Relaxed structures from a DFT study of an N vacancy near the interface of Si3N4 on Si(001)

They can include metastable forms and reference structures, such as a clean host or a free molecule. Learned potentials proposed many of the starting structures, and made any amorphous part.

A periodic cell (H36N143Si326, charge -1), relaxed in HSE06:
505
Lattice="11.5491 11.5491 0 -11.5491 11.5491 0 0.5542 0.4135 28.1478" pbc="T T T"
N -0.116 5.027 0.044
Si -4.97 8.932 0.021
Si 6.584 8.968 0.036
N -4.681 15.097 0.03
N 6.888 15.08 0.041
N -4.979 10.616 0.13
N 6.582 10.657 0.139
N -0.113 16.536 0.12
H 0.087 6.011 0.175
H 0.098 17.517 0.244
N -7.509 15.477 0.458
N 4.06 15.492 0.47
N -7.384 11.79 0.551
N 4.175 11.8 0.591
Si -1.817 11.984 0.799
Si 9.732 12.017 0.8
Si -1.591 4.553 0.94
Si -1.813 8.458 0.946
Si -1.594 16.076 1
Si -1.802 20.043 0.961
Si 2.474 3.473 1.122
Si 2.508 15.005 1.147
Si -8.992 11.537 1.214
Si 2.565 11.521 1.24
Si -5.907 15.356 1.21
Si 5.661 15.354 1.215
Si 2.835 7.729 1.343
Si 2.831 19.271 1.345
Si -5.903 11.409 1.395
Si 5.66 11.423 1.423
Si -6.322 7.833 1.551
Si 5.23 7.845 1.55
Si -1.566 2.378 2.211
Si -1.568 13.895 2.227
Si 2.132 5.665 2.339
Si 2.139 17.206 2.349
Si -1.76 6.378 2.353
Si -1.758 17.937 2.367
Si -5.652 5.809 2.513
Si -1.906 10.189 2.475
Si 9.65 10.216 2.489
Si -5.656 17.363 2.506
Si 2.179 9.64 2.585
Si -9.376 9.651 2.565
Si -5.553 13.464 2.566
Si 6.004 13.473 2.585
Si -9.28 13.366 2.689
Si 2.278 13.353 2.711
Si -5.833 9.682 2.926
Si 5.726 9.683 2.937
Si 0.19 6.054 3.697
Si -3.511 13.705 3.723
Si 8.049 13.716 3.726
Si 0.195 17.602 3.704
Si 0.209 2.151 3.787
Si -3.658 6.048 3.763
Si 0.107 9.88 3.767
Si 0.212 13.694 3.798
Si -3.662 17.6 3.764
Si 0.113 21.437 3.77
Si 3.972 5.771 3.882
Si -3.72 9.848 3.945
Si 3.976 17.32 3.89
Si 7.836 9.851 3.954
Si -7.402 13.483 4.045
Si 4.154 13.479 4.063
Si -7.708 9.74 4.217
Si 3.85 9.735 4.229
Si -3.618 4.081 5.12
Si 0.182 4.11 5.112
Si 0.166 7.924 5.141
Si -3.619 15.627 5.114
Si 0.182 15.657 5.117
Si 0.172 19.476 5.143
Si 0.167 0.228 5.197
Si -3.695 7.885 5.234
Si 7.856 7.885 5.239
Si -3.656 11.816 5.224
Si 0.166 11.768 5.199
Si 7.897 11.821 5.227
Si 3.948 7.696 5.318
Si -7.503 15.477 5.299
Si 4.045 15.477 5.307
Si 3.948 19.252 5.314
Si -7.548 11.677 5.489
Si 4.006 11.671 5.501
Si -1.724 4.058 6.522
Si -1.725 15.606 6.52
Si 2.061 4.033 6.565
Si -5.621 7.839 6.594
Si 2.018 7.845 6.613
Si 5.929 7.833 6.596
Si -1.745 7.86 6.554
Si -1.744 11.728 6.603
Si 9.809 11.728 6.603
Si -5.531 15.578 6.559
Si 2.061 15.58 6.571
Si 6.017 15.579 6.564
Si -1.739 19.407 6.554
Si 2.022 19.396 6.616
Si -5.541 11.735 6.681
Si 2.011 11.749 6.694
Si 6.013 11.732 6.687
Si -9.537 11.756 6.691
Si -1.749 2.148 7.923
Si -1.748 5.949 7.94
Si -1.747 13.698 7.922
Si -1.744 17.496 7.941
Si 2.031 2.156 7.99
Si -5.592 5.933 7.959
Si 2.043 5.933 7.964
Si 5.961 5.928 7.961
Si 5.962 9.748 7.972
Si -9.488 9.77 7.977
Si -5.586 9.756 7.972
Si -1.755 9.769 7.956
Si 2.055 9.764 7.979
Si 9.8 9.767 7.954
Si -5.578 13.694 7.981
Si 2.029 13.7 7.993
Si 5.966 13.693 7.983
Si 2.047 17.482 7.966
Si -3.678 5.949 9.315
Si 0.147 5.934 9.343
Si 3.999 5.956 9.287
Si -3.68 9.743 9.345
Si 7.871 9.729 9.336
Si -7.538 9.775 9.307
Si 4.007 9.766 9.305
Si -7.549 13.704 9.298
Si -3.65 13.698 9.324
Si 3.996 13.697 9.301
Si 7.892 13.692 9.322
Si -3.671 17.493 9.318
Si 0.153 17.479 9.345
Si 3.999 17.505 9.291
Si 0.126 2.15 9.351
Si 0.152 9.745 9.358
Si 0.125 13.695 9.356
Si 0.16 21.294 9.355
Si -7.543 11.735 10.599
Si -3.675 11.734 10.618
Si 0.144 11.722 10.639
Si 3.994 11.722 10.598
Si 7.859 11.717 10.602
Si 11.703 11.725 10.63
Si -3.695 4.062 10.714
Si 0.145 4.06 10.745
Si 3.984 4.071 10.683
Si -3.699 7.822 10.742
Si 3.998 7.842 10.704
Si 7.857 7.815 10.745
Si -3.682 15.613 10.725
Si 3.981 15.615 10.685
Si 4.001 19.398 10.703
Si 0.154 7.819 10.756
Si 0.152 15.605 10.751
Si 0.165 19.366 10.754
Si 5.919 11.749 11.933
Si -5.618 11.782 11.938
Si -1.771 11.668 11.989
Si 2.082 11.74 11.964
Si 9.77 11.656 11.952
Si -9.456 11.757 11.962
Si -5.653 15.641 12.05
Si -1.782 4.068 12.086
Si 2.091 4.08 12.095
Si -5.65 7.834 12.107
Si -1.783 7.789 12.116
Si 2.098 7.828 12.124
Si 5.901 7.824 12.104
Si -1.766 15.611 12.103
Si 2.096 15.621 12.105
Si 5.891 15.625 12.052
Si -1.768 19.327 12.114
Si 2.106 19.382 12.128
Si 9.759 13.592 13.241
Si 2.044 9.845 13.344
Si 5.939 9.85 13.302
Si -5.588 9.877 13.288
Si -1.767 13.604 13.294
Si -5.695 13.692 13.332
Si 5.846 13.656 13.314
Si 2.059 21.41 13.338
Si 2.127 2.108 13.358
Si -1.777 9.755 13.385
Si 9.774 9.755 13.357
Si 2.124 13.638 13.358
Si -1.785 5.915 13.588
Si 2.109 5.928 13.601
Si 5.861 5.916 13.57
Si -1.764 17.459 13.601
Si 2.123 17.479 13.605
Si 5.855 17.462 13.562
Si 0.131 2.005 14.55
Si 7.817 13.548 14.52
Si -7.518 10.039 14.58
Si 4.003 9.984 14.604
Si 0.165 13.546 14.608
Si -3.728 13.587 14.556
Si 0.137 9.742 14.744
Si 7.841 9.728 14.681
Si -3.716 9.755 14.708
Si 0.138 21.328 14.717
Si 3.997 13.709 14.803
Si -7.552 13.781 14.819
Si -3.773 5.847 14.926
Si -3.755 17.388 14.93
Si 0.169 5.905 14.971
Si 0.198 17.468 14.992
Si 3.995 5.948 15.113
Si 4.004 17.473 15.121
Si 7.817 11.706 15.928
Si 0.114 3.762 16.041
Si -7.451 8.234 15.977
Si 4.019 8.204 16.036
Si -3.743 11.748 15.959
Si 0.08 11.695 16.04
Si 11.614 11.736 16.009
Si 7.749 7.859 16.148
Si 3.983 11.791 16.146
Si -7.554 11.858 16.133
Si -3.72 15.297 16.121
Si 0.167 15.326 16.096
Si 7.812 15.272 16.058
Si -3.806 7.873 16.162
Si 0.268 19.53 16.25
Si 0.248 7.924 16.275
Si 3.961 3.882 16.595
Si 3.97 15.333 16.569
H -1.941 9.78 17.106
H 9.597 9.801 17.129
Si -1.811 3.144 17.254
Si -1.833 8.292 17.327
Si -1.882 12.232 17.282
Si 9.657 12.225 17.273
Si -1.756 14.699 17.277
Si -1.828 19.86 17.311
Si 1.975 11.706 17.432
Si 6.002 11.658 17.402
Si -9.583 11.848 17.379
Si -5.563 11.755 17.44
Si 2.336 20.265 17.39
Si 5.861 8.476 17.453
Si -5.668 8.562 17.471
Si 2.258 8.553 17.522
Si 6.131 14.731 17.643
Si 1.736 3.431 17.699
Si -5.427 14.832 17.722
Si 1.804 14.823 17.734
N 6.072 10.077 18.167
N -5.496 10.165 18.191
N -9.457 10.294 18.237
N 2.084 10.16 18.285
N 1.601 1.727 18.44
N 6.257 13.071 18.46
N -5.366 13.167 18.529
N 1.619 13.158 18.462
N 2.766 19.014 18.538
N 2.707 7.215 18.568
N 5.598 7.246 18.645
N 1.006 4.762 18.659
H 6.322 6.537 18.693
N -5.917 7.401 18.739
N -1.853 3.988 18.83
H -5.163 6.733 18.846
H 6.81 10.04 18.877
H -4.749 10.12 18.894
N -1.707 15.543 18.864
N 6.595 15.86 18.93
N 1.345 16.059 18.934
H 0.036 18.773 18.888
N -4.853 15.925 19.009
H 0.094 7.058 19.101
Si 1.39 6.353 19.296
N -0.442 9.905 19.398
Si 9.933 11.147 19.39
Si -1.63 11.158 19.391
N 3.999 16.658 19.425
Si 4.165 18.39 19.404
N -0.409 21.437 19.429
Si 4.157 6.796 19.462
Si 1.358 18.919 19.532
Si -1.707 8.723 19.619
Si -1.712 20.258 19.622
Si -3.387 4.063 19.657
Si -0.326 4.285 19.674
N 4.04 5.045 19.736
Si -3.262 15.611 19.678
Si 1.219 10.072 19.835
Si -0.191 15.775 19.76
Si 1.249 21.731 19.776
Si 0.771 1.415 19.992
Si 0.788 12.89 20.037
N -2.804 10.082 20.115
N 8.77 10.065 20.127
N -0.883 12.432 20.188
N 10.675 12.421 20.201
Si 6.397 13.235 20.221
Si 5.333 15.835 20.183
Si -5.121 13.317 20.279
Si 2.461 16.455 20.258
H -1.498 13.213 20.375
H 10.049 13.201 20.366
Si -6.02 16.014 20.361
N 0.454 2.988 20.53
N 1.653 20.316 20.543
N -3.647 14.16 20.609
N 7.794 14.179 20.616
N 1.532 8.788 20.719
N 5.077 14.24 20.698
N 0.531 14.455 20.652
N 1.59 11.542 20.787
N -9.946 11.583 20.771
N 1.745 17.907 20.8
N 1.842 6.162 20.93
H -7.52 10.217 20.863
N -6.286 14.437 20.947
N -2.257 7.778 20.988
H -5.408 8.684 21.042
N -2.22 19.305 21
N -3.198 5.062 21.062
N 4.177 7.512 21.08
H 6.132 8.706 21.05
N -3.07 16.572 21.098
Si 2.961 4.896 21.221
N -0.648 5.092 21.208
N 4.157 18.721 21.179
H 3.891 9.674 21.295
N -0.547 16.597 21.278
Si 2.483 7.721 21.433
N -5.558 12.143 21.509
N 6.02 12.13 21.532
Si 2.586 19.288 21.519
Si -3.187 9.231 21.592
Si 8.371 9.218 21.608
H 6.517 17.303 21.587
Si -1.986 6.163 21.657
N -4.914 9.243 21.734
N 6.65 9.238 21.749
N 5.76 16.637 21.653
N -5.589 17.043 21.681
H -4.696 17.502 21.67
Si -1.888 17.697 21.7
N 3.079 15.931 21.806
N -7.541 10.394 21.867
Si -0.304 3.516 21.961
N 4.034 10.416 21.972
Si -0.257 15.012 22.044
Si -3.165 15.12 22.001
Si 8.293 15.153 21.975
Si 2.654 11.448 22.19
Si -8.872 11.481 22.186
Si 4.894 13.336 22.168
Si -6.605 13.363 22.235
Si 4.276 17.251 22.205
N -1.761 2.802 22.345
Si 4.507 6.187 22.25
H 0.115 8.52 22.252
Si -5.834 10.591 22.284
Si 5.725 10.591 22.307
N -8.317 13.109 22.342
N 3.189 13.103 22.374
N -1.711 14.29 22.398
H 0.071 20.305 22.491
Si 2.479 3.085 22.689
H -0.491 11.505 22.811
H 11.027 11.598 22.793
Si 2.528 14.639 22.827
N -0.197 7.94 23.035
N -0.22 19.512 23.049
N 0.813 3.013 23.139
N 2.497 8.001 23.091
N 2.425 19.63 23.11
N -2.556 9.547 23.217
N 8.995 9.545 23.235
N 0.853 14.583 23.223
N -2.278 6.43 23.392
N -2.222 17.965 23.43
N -3.491 15.357 23.711
N 8.007 15.367 23.691
Si -1.688 8.089 23.785
N 2.082 10.819 23.774
N -9.441 10.851 23.767
N -0.644 11.533 23.817
N 10.906 11.543 23.802
N 5.46 13.581 23.824
Si -1.708 19.642 23.832
Si 1.158 7.402 23.892
N -3.297 12.488 23.874
N 8.247 12.506 23.86
N -6.05 13.566 23.861
Si -2.398 13.946 23.92
Si 9.124 13.98 23.873
N 4.225 17.494 23.913
Si 1.127 18.981 23.939
N 1.473 5.757 24.001
N 4.377 6.118 23.99
N -5.471 10.822 23.998
N 6.101 10.826 24.026
N 1.375 17.342 24.117
N 3.207 3.596 24.169
Si 2.692 9.234 24.242
Si -2.293 11.07 24.177
Si 9.246 11.093 24.181
H 4.436 19.481 24.25
Si 2.68 20.817 24.292
H 0.746 5.199 24.434
N 3.103 15.069 24.368
Si -3.147 5.336 24.459
H 4.407 7.879 24.477
Si -4.919 12.413 24.47
Si 6.615 12.437 24.454
H 0.616 16.826 24.547
Si -3.091 16.866 24.504
Si 2.964 5.25 24.65
N -7.241 8.84 24.686
Si 2.844 16.739 24.749
Si 0.823 23.11 24.743
Si 0.445 2.754 24.777
N 4.3 8.855 24.751
Si 0.822 11.52 24.76
Si 0.475 14.276 24.843
N -4.502 6.291 24.889
N -1.251 2.536 25.04
Si -7.058 14.37 25.02
Si 5.498 17.187 25.015
N -4.406 17.855 24.965
Si 5.593 5.669 25.07
N -1.231 14.047 25.09
Si 4.484 14.337 25.069
N 1.425 8.404 25.289
Si -5.978 9.776 25.281
Si 5.574 9.789 25.305
N 1.422 20.011 25.313
N 1.33 1.518 25.481
N -1.429 8.394 25.521
N 1.326 13.013 25.533
N -1.426 19.97 25.554
N 0.432 4.11 25.826
N -6.292 15.701 25.768
N 5.246 15.688 25.79
N -2.726 10.825 25.854
N 8.831 10.853 25.86
N 0.437 15.614 25.909
N -2.416 4.896 25.995
N -2.38 16.416 26.041
N 0.376 10.694 26.138
N 0.368 22.297 26.128
Si -1.203 3.753 26.211
Si 0.144 9.017 26.224
N -4.945 12.548 26.206
N 6.609 12.579 26.2
Si 0.134 20.62 26.244
N -4.556 8.834 26.281
N 7.02 8.844 26.313
Si -2.705 9.21 26.334
N -7.611 13.316 26.28
N 3.952 13.274 26.319
Si -1.196 15.247 26.276
N 2.867 5.317 26.413
Si -4.771 7.068 26.438
Si 8.846 9.244 26.361
Si 6.844 7.078 26.513
N -6.789 10.599 26.506
N 2.833 16.874 26.493
N 5.28 6.498 26.645
N 4.822 10.588 26.578
N 5.2 18.065 26.565
Si 2.334 13.246 26.939
Si -9.227 13.292 26.909
H -7.513 10.066 26.966
H 4.027 10.091 26.95
Si -3.527 11.916 27.043
Si 8.027 11.954 27.04
Si -6.506 12.206 26.977
Si 5.077 12.2 27.018
Si 1.453 4.593 27.088
Si 4.469 5.052 27.062
Si 4.458 16.605 27.071
Si 1.448 16.099 27.169
H -1.216 3.27 27.596
Si -2.949 5.081 27.663
N -3.753 6.576 27.688
H -1.232 14.77 27.66
Si -2.923 16.622 27.704
Si 0.473 11.05 27.812
N -3.672 18.143 27.751
Si 0.465 22.651 27.808
N 2.065 3.205 27.903
N -2.497 12.856 27.911
N 9.061 12.894 27.904
N 2.094 14.711 27.946
N -2.688 8.982 28.044
N 0.072 9.229 28.005
N -9.499 11.914 27.971
N 2.059 11.868 27.999
N 0.075 20.834 28.011
H -3.15 7.308 28.053
H 3.008 8.326 28.062
N 8.872 9.03 28.07
H -3.813 14.538 28.1
H 7.787 14.529 28.14
H -3.067 18.868 28.119
H 3.005 19.861 28.062
